Relaxed structures: P6322 Ni3N(0001) on Fm-3m CdO(100)

3 cells of Ni3N(0001) on 5 of CdO(100), with [11-20] along [001]; the film is strained by +3.0% and −0.9% in the plane and −1.0% along its normal. The learned potential PET-MAD placed the film on the substrate, for up to three pairs of terminations. DFT then relaxed up to 6 Å on each side of the interface, with the rest of the substrate held and the rest of the film rigid, and the same atoms of each slab alone.

The interface (50 Cd, 18 N, 54 Ni and 50 O atoms), relaxed in r2SCAN+rVV10:
172
Lattice="3.3274 3.3274 0 -9.9822 6.6548 0 0 0 48" pbc="T T F"
Cd -1.663 1.662 6.708
O -3.328 3.326 6.701
O 0 3.326 6.701
O 3.327 3.326 6.701
Cd -4.99 4.989 6.708
Cd -1.663 4.989 6.708
O -6.655 6.654 6.701
O -3.328 6.654 6.701
Cd -8.318 8.317 6.708
Cd -4.99 8.317 6.708
O -1.668 1.662 9.044
O 1.66 1.662 9.044
Cd -3.33 3.325 9.032
Cd -0.003 3.325 9.032
Cd 3.325 3.325 9.032
O -4.995 4.989 9.044
O -1.668 4.989 9.044
Cd -6.657 6.652 9.032
Cd -3.33 6.652 9.032
O -4.995 8.317 9.044
O 0 0 11.372
Cd -1.664 1.664 11.372
Cd 1.664 1.664 11.372
O -3.327 3.327 11.372
O 0 3.327 11.372
Cd -4.991 4.991 11.372
Cd -1.664 4.991 11.372
O -6.655 6.655 11.372
O -3.327 6.655 11.372
Cd -4.991 8.319 11.372
Cd 0 0 13.725
O -1.664 1.664 13.725
O 1.664 1.664 13.725
Cd -3.327 3.327 13.725
Cd 0 3.327 13.725
O -4.991 4.991 13.725
O -1.664 4.991 13.725
Cd -6.655 6.655 13.725
Cd -3.327 6.655 13.725
O -4.991 8.319 13.725
O 0 0 16.078
Cd -1.664 1.664 16.078
Cd 1.664 1.664 16.078
O -3.327 3.327 16.078
O 0 3.327 16.078
Cd -4.991 4.991 16.078
Cd -1.664 4.991 16.078
O -6.655 6.655 16.078
O -3.327 6.655 16.078
Cd -4.991 8.319 16.078
Cd 0 0 18.431
O -1.664 1.664 18.431
O 1.664 1.664 18.431
Cd -3.327 3.327 18.431
Cd 0 3.327 18.431
O -4.991 4.991 18.431
O -1.664 4.991 18.431
Cd -6.655 6.655 18.431
Cd -3.327 6.655 18.431
O -4.991 8.319 18.431
O 0 0 20.784
Cd -1.664 1.664 20.784
Cd 1.664 1.664 20.784
O -3.327 3.327 20.784
O 0 3.327 20.784
Cd -4.991 4.991 20.784
Cd -1.664 4.991 20.784
O -6.655 6.655 20.784
O -3.327 6.655 20.784
Cd -4.991 8.319 20.784
Cd 0 0 23.136
O -1.664 1.664 23.136
O 1.664 1.664 23.136
Cd -3.327 3.327 23.136
Cd 0 3.327 23.136
O -4.991 4.991 23.136
O -1.664 4.991 23.136
Cd -6.655 6.655 23.136
Cd -3.327 6.655 23.136
O -4.991 8.319 23.136
Cd -4.99 4.975 25.44
Cd -4.998 8.312 25.428
Cd -1.658 1.65 25.46
Cd 1.654 1.665 25.455
O -3.329 3.312 25.532
O -0.005 3.323 25.532
Cd -1.66 4.971 25.462
O -3.357 6.675 25.488
O -6.618 9.936 25.535
O -6.661 6.649 25.56
Cd -3.348 6.624 27.722
O -1.621 1.608 27.829
Cd -3.338 3.291 27.826
Cd -0.009 3.332 27.848
O -5.001 4.998 27.801
Cd -6.665 6.624 27.834
O -8.317 8.305 27.822
Cd -6.647 9.962 27.81
O -1.714 4.974 27.902
O -5.009 8.292 28.377
Ni -1.189 1.455 29.821
Ni 1.627 1.825 29.81
Ni -2.032 5.647 29.826
Ni -4.908 4.842 29.858
Ni -4.097 7.551 29.983
Ni -9.104 6.07 30.174
Ni -2.986 3.154 30.316
Ni -0.187 3.956 30.328
Ni -6.535 6.653 30.361
N -2.613 7.019 30.912
N -1.373 2.8 31.046
N -6.975 8.278 30.998
Ni 2.553 3.115 31.997
Ni -3.772 5.958 31.952
Ni 0.072 2.271 32.106
Ni -4.486 3.436 32.115
Ni -6.287 5.152 32.144
Ni -8.133 7.195 32.14
Ni -2.468 1.682 32.198
Ni -1.802 4.262 32.174
Ni -5.53 7.89 32.189
N -3.357 4.569 33.134
N 1.127 3.457 33.15
N -7.748 5.686 33.165
Ni -1.05 1.22 34.201
Ni 1.484 1.97 34.208
Ni -2.974 3.085 34.209
Ni -0.366 3.83 34.206
Ni -4.812 4.942 34.217
Ni -2.226 5.662 34.182
Ni -6.613 6.761 34.193
Ni -4.079 7.486 34.206
Ni -5.924 9.388 34.205
N -1.466 2.703 35.241
N -2.576 7.14 35.241
N -7.012 8.249 35.241
Ni 0.02 2.327 36.3
Ni 2.616 3.095 36.286
Ni -4.417 3.436 36.3
Ni -1.821 4.204 36.286
Ni 0.729 4.937 36.276
Ni -6.257 5.313 36.286
Ni -3.707 6.046 36.276
Ni -8.144 7.155 36.276
Ni -5.526 7.872 36.3
N 1.117 3.457 37.33
N -3.32 4.566 37.33
N -7.756 5.675 37.33
Ni -1.07 1.233 38.345
Ni -2.179 5.67 38.345
Ni -6.615 6.779 38.345
Ni 1.486 1.946 38.355
Ni -2.95 3.055 38.355
Ni -0.381 3.837 38.371
Ni -4.817 4.946 38.371
Ni -4.059 7.492 38.355
Ni -5.926 9.382 38.371
N -1.46 2.705 39.439
N -2.569 7.142 39.439
N -7.006 8.251 39.439
Ni 0.738 4.906 40.445
Ni -3.698 6.015 40.445
Ni -8.135 7.125 40.445
Ni 0.048 2.319 40.467
Ni 2.581 3.104 40.466
Ni -4.389 3.428 40.467
Ni -1.855 4.213 40.466
Ni -6.292 5.322 40.466
Ni -5.498 7.865 40.467
N 1.09 3.434 41.321
N -3.347 4.543 41.321
N -7.783 5.652 41.321

The strained slab of P6322 Ni3N(0001) alone (18 N and 54 Ni atoms), relaxed in r2SCAN+rVV10:
72
Lattice="3.3274 3.3274 0 -9.9822 6.6548 0 0 0 25.6" pbc="T T F"
Ni -1.039 1.158 7.211
Ni 1.43 1.954 7.204
Ni -3.006 3.063 7.204
Ni -0.269 3.882 7.22
Ni -4.705 4.991 7.22
Ni -2.148 5.595 7.211
Ni -9.142 6.1 7.22
Ni -6.585 6.704 7.211
Ni -4.115 7.499 7.204
N -1.425 2.729 7.959
N -2.534 7.166 7.959
N -6.971 8.274 7.96
Ni 0.015 2.312 9.209
Ni 2.621 3.063 9.193
Ni -4.422 3.421 9.209
Ni -1.815 4.172 9.193
Ni 0.747 4.941 9.195
Ni -6.252 5.281 9.193
Ni -3.689 6.05 9.195
Ni -8.126 7.159 9.195
Ni -5.531 7.858 9.209
N 1.121 3.448 10.212
N -3.315 4.557 10.212
N -7.752 5.666 10.212
Ni -1.067 1.212 11.258
Ni 1.488 1.946 11.272
Ni -2.949 3.056 11.272
Ni -0.366 3.819 11.281
Ni -4.802 4.928 11.281
Ni -2.176 5.649 11.258
Ni -6.613 6.758 11.258
Ni -4.058 7.492 11.272
Ni -5.911 9.364 11.281
N -1.456 2.69 12.31
N -2.565 7.127 12.31
N -7.001 8.236 12.31
Ni 0.74 4.924 13.345
Ni -3.697 6.033 13.345
Ni -8.133 7.142 13.345
Ni 0.03 2.314 13.369
Ni 2.626 3.082 13.355
Ni -4.406 3.423 13.369
Ni -1.81 4.191 13.355
Ni -6.247 5.3 13.355
Ni -5.515 7.859 13.369
N 1.128 3.444 14.399
N -3.309 4.553 14.399
N -7.745 5.662 14.399
Ni -1.059 1.22 15.413
Ni 1.497 1.933 15.424
Ni -2.939 3.042 15.424
Ni -0.37 3.824 15.44
Ni -4.806 4.933 15.44
Ni -2.168 5.657 15.413
Ni -6.604 6.766 15.413
Ni -4.048 7.479 15.424
Ni -5.916 9.369 15.44
N -1.449 2.692 16.507
N -2.558 7.129 16.507
N -6.995 8.238 16.507
Ni 0.059 2.306 17.535
Ni 2.592 3.091 17.534
Ni -4.378 3.415 17.535
Ni -1.845 4.2 17.534
Ni 0.749 4.893 17.513
Ni -6.281 5.309 17.534
Ni -3.688 6.002 17.513
Ni -8.124 7.112 17.513
Ni -5.487 7.852 17.535
N 1.1 3.421 18.39
N -3.336 4.53 18.39
N -7.773 5.639 18.39

The interface (50 Cd, 18 N, 54 Ni and 50 O atoms), relaxed in r2SCAN+rVV10:
172
Lattice="3.3274 3.3274 0 -9.9822 6.6548 0 0 0 48" pbc="T T F"
Cd -1.663 1.662 6.782
O -3.328 3.326 6.775
O 0 3.326 6.775
O 3.327 3.326 6.775
Cd -4.99 4.989 6.782
Cd -1.663 4.989 6.782
O -6.655 6.654 6.775
O -3.328 6.654 6.775
Cd -8.318 8.317 6.782
Cd -4.99 8.317 6.782
O -1.668 1.662 9.118
O 1.66 1.662 9.118
Cd -3.33 3.325 9.106
Cd -0.003 3.325 9.106
Cd 3.325 3.325 9.106
O -4.995 4.989 9.118
O -1.668 4.989 9.118
Cd -6.657 6.652 9.106
Cd -3.33 6.652 9.106
O -4.995 8.317 9.118
O 0 0 11.447
Cd -1.664 1.664 11.447
Cd 1.664 1.664 11.447
O -3.327 3.327 11.447
O 0 3.327 11.447
Cd -4.991 4.991 11.447
Cd -1.664 4.991 11.447
O -6.655 6.655 11.447
O -3.327 6.655 11.447
Cd -4.991 8.319 11.447
Cd 0 0 13.799
O -1.664 1.664 13.799
O 1.664 1.664 13.799
Cd -3.327 3.327 13.799
Cd 0 3.327 13.799
O -4.991 4.991 13.799
O -1.664 4.991 13.799
Cd -6.655 6.655 13.799
Cd -3.327 6.655 13.799
O -4.991 8.319 13.799
O 0 0 16.152
Cd -1.664 1.664 16.152
Cd 1.664 1.664 16.152
O -3.327 3.327 16.152
O 0 3.327 16.152
Cd -4.991 4.991 16.152
Cd -1.664 4.991 16.152
O -6.655 6.655 16.152
O -3.327 6.655 16.152
Cd -4.991 8.319 16.152
Cd 0 0 18.505
O -1.664 1.664 18.505
O 1.664 1.664 18.505
Cd -3.327 3.327 18.505
Cd 0 3.327 18.505
O -4.991 4.991 18.505
O -1.664 4.991 18.505
Cd -6.655 6.655 18.505
Cd -3.327 6.655 18.505
O -4.991 8.319 18.505
O 0 0 20.858
Cd -1.664 1.664 20.858
Cd 1.664 1.664 20.858
O -3.327 3.327 20.858
O 0 3.327 20.858
Cd -4.991 4.991 20.858
Cd -1.664 4.991 20.858
O -6.655 6.655 20.858
O -3.327 6.655 20.858
Cd -4.991 8.319 20.858
Cd 0 0 23.211
O -1.664 1.664 23.211
O 1.664 1.664 23.211
Cd -3.327 3.327 23.211
Cd 0 3.327 23.211
O -4.991 4.991 23.211
O -1.664 4.991 23.211
Cd -6.655 6.655 23.211
Cd -3.327 6.655 23.211
O -4.991 8.319 23.211
Cd -1.672 1.661 25.506
Cd 1.652 1.664 25.544
O -0.008 3.324 25.517
Cd -4.991 8.326 25.549
O -6.656 9.971 25.542
O -3.338 3.328 25.558
Cd -4.981 4.991 25.552
Cd -1.662 4.981 25.556
O -6.649 6.658 25.558
O -3.321 6.66 25.56
O -1.676 1.638 27.751
O 1.591 1.697 27.848
Cd -3.336 3.319 27.927
Cd -0.005 3.317 27.877
Cd 3.313 3.316 27.894
O -1.622 4.919 27.875
O -4.955 5.001 27.868
Cd -6.649 6.664 27.872
Cd -3.319 6.667 27.87
O -4.992 8.359 27.867
N -1.411 2.022 30.079
N -2.582 6.451 30.097
N -6.916 7.442 30.098
Ni -2.913 2.327 30.908
Ni -0.274 3.056 30.901
Ni 2.268 3.839 30.892
Ni -4.74 4.15 30.891
Ni -2.179 4.922 30.86
Ni -8.435 7.844 30.872
Ni -5.845 8.58 30.877
Ni -6.628 5.956 30.957
Ni -4.049 6.764 30.976
N -0.684 4.537 31.932
N -9.559 6.749 31.921
N -5.12 5.612 31.987
Ni 0.088 1.587 32.989
Ni -1.803 3.446 32.977
Ni 0.795 4.138 33.002
Ni -6.262 4.543 33.019
Ni -3.621 5.218 33.01
Ni -1.033 6.023 32.993
Ni -8.091 6.353 33.002
Ni -5.47 7.133 33.014
Ni -7.366 8.985 32.959
N -1.428 1.945 34.019
N -2.534 6.371 34.039
N -6.988 7.497 34.024
Ni -2.908 2.319 35.081
Ni -0.297 3.034 35.061
Ni 2.262 3.776 35.064
Ni -4.73 4.142 35.066
Ni -2.175 4.879 35.075
Ni -6.619 6.001 35.075
Ni -4.023 6.753 35.086
Ni -8.463 7.87 35.082
Ni -5.85 8.584 35.06
N -0.681 4.519 36.117
N -5.118 5.628 36.117
N -9.554 6.737 36.117
Ni -1.817 3.429 37.14
Ni -6.254 4.538 37.14
Ni -7.363 8.975 37.14
Ni 0.071 1.581 37.152
Ni 0.803 4.133 37.167
Ni -3.634 5.242 37.167
Ni -1.039 6.018 37.152
Ni -8.07 6.351 37.167
Ni -5.475 7.127 37.152
N -1.431 1.945 38.194
N -2.54 6.382 38.194
N -6.976 7.491 38.194
Ni -2.918 2.313 39.231
Ni -0.302 3.047 39.204
Ni 2.277 3.778 39.221
Ni -4.739 4.156 39.204
Ni -2.159 4.888 39.221
Ni -6.596 5.997 39.221
Ni -4.027 6.75 39.231
Ni -8.463 7.859 39.231
Ni -5.848 8.593 39.204
N -0.696 4.504 40.41
N -5.132 5.613 40.41
N -9.569 6.722 40.41
Ni 0.064 1.639 41.213
Ni -1.858 3.36 41.194
Ni 0.864 4.107 41.209
Ni -6.294 4.469 41.194
Ni -3.572 5.216 41.209
Ni -1.045 6.076 41.213
Ni -8.009 6.326 41.209
Ni -5.482 7.185 41.213
Ni -7.404 8.906 41.194

The strained slab of P6322 Ni3N(0001) alone (18 N and 54 Ni atoms), relaxed in r2SCAN+rVV10:
72
Lattice="3.3274 3.3274 0 -9.9822 6.6548 0 0 0 25.6" pbc="T T F"
N -1.423 1.976 7.243
N -2.532 6.412 7.243
N -6.969 7.521 7.243
Ni -2.901 2.308 8.091
Ni -0.32 3.019 8.083
Ni 2.248 3.816 8.079
Ni -4.756 4.128 8.083
Ni -2.188 4.925 8.079
Ni -6.625 6.034 8.079
Ni -4.01 6.745 8.091
Ni -8.447 7.854 8.091
Ni -5.865 8.564 8.083
N -0.692 4.521 9.113
N -5.128 5.631 9.112
N -9.565 6.74 9.113
Ni 0.079 1.585 10.174
Ni -1.826 3.441 10.16
Ni 0.789 4.128 10.181
Ni -6.262 4.55 10.16
Ni -3.647 5.237 10.181
Ni -1.03 6.022 10.174
Ni -8.084 6.346 10.181
Ni -5.467 7.131 10.174
Ni -7.371 8.986 10.16
N -1.437 1.943 11.2
N -2.546 6.38 11.2
N -6.982 7.489 11.2
Ni -0.303 3.034 12.236
Ni 2.254 3.777 12.245
Ni -4.74 4.143 12.236
Ni -2.182 4.886 12.245
Ni -6.619 5.995 12.245
Ni -5.849 8.58 12.236
Ni -2.917 2.319 12.258
Ni -4.026 6.755 12.258
Ni -8.463 7.864 12.258
N -0.687 4.518 13.291
N -5.123 5.627 13.291
N -9.56 6.736 13.291
Ni 0.065 1.581 14.326
Ni -1.823 3.428 14.314
Ni 0.797 4.132 14.342
Ni -6.259 4.538 14.314
Ni -3.639 5.241 14.342
Ni -1.044 6.017 14.326
Ni -8.076 6.35 14.342
Ni -5.481 7.126 14.326
Ni -7.368 8.974 14.314
N -1.436 1.945 15.368
N -2.546 6.381 15.368
N -6.982 7.491 15.368
Ni -2.923 2.312 16.405
Ni -0.308 3.047 16.379
Ni 2.272 3.778 16.395
Ni -4.744 4.156 16.379
Ni -2.165 4.887 16.395
Ni -6.601 5.996 16.395
Ni -4.032 6.749 16.405
Ni -8.469 7.858 16.405
Ni -5.854 8.592 16.379
N -0.701 4.503 17.584
N -5.138 5.612 17.584
N -9.574 6.721 17.584
Ni 0.058 1.639 18.387
Ni -1.863 3.36 18.368
Ni 0.859 4.107 18.383
Ni -6.3 4.469 18.368
Ni -3.578 5.216 18.383
Ni -1.051 6.075 18.387
Ni -8.014 6.325 18.383
Ni -5.487 7.184 18.387
Ni -7.409 8.905 18.368
